Relaxed crystal structures

Fe10Al6B (P-31m), relaxed in r2SCAN:
{"group": "P-31m", "cell": {"a": 7.107, "c": 4.742}, "sites": [["Fe", "2c", "1/3", "2/3", 0], ["Fe", "2d", "1/3", "2/3", 0.5], ["Fe", "6k", 0.2316, 0, 0.2666], ["Al", "6k", 0.4025, 0, 0.7531], ["B", "1a", 0, 0, 0]]}

ThFe2Al (Pmma), relaxed in r2SCAN:
{"group": "Pmma", "cell": {"a": 5.134, "b": 4.061, "c": 6.974}, "sites": [["Th", "2e", 0.25, 0, 0.3108], ["Fe", "2b", 0, 0.5, 0], ["Fe", "2e", 0.25, 0, 0.9047], ["Al", "2f", 0.25, 0.5, 0.6808]]}
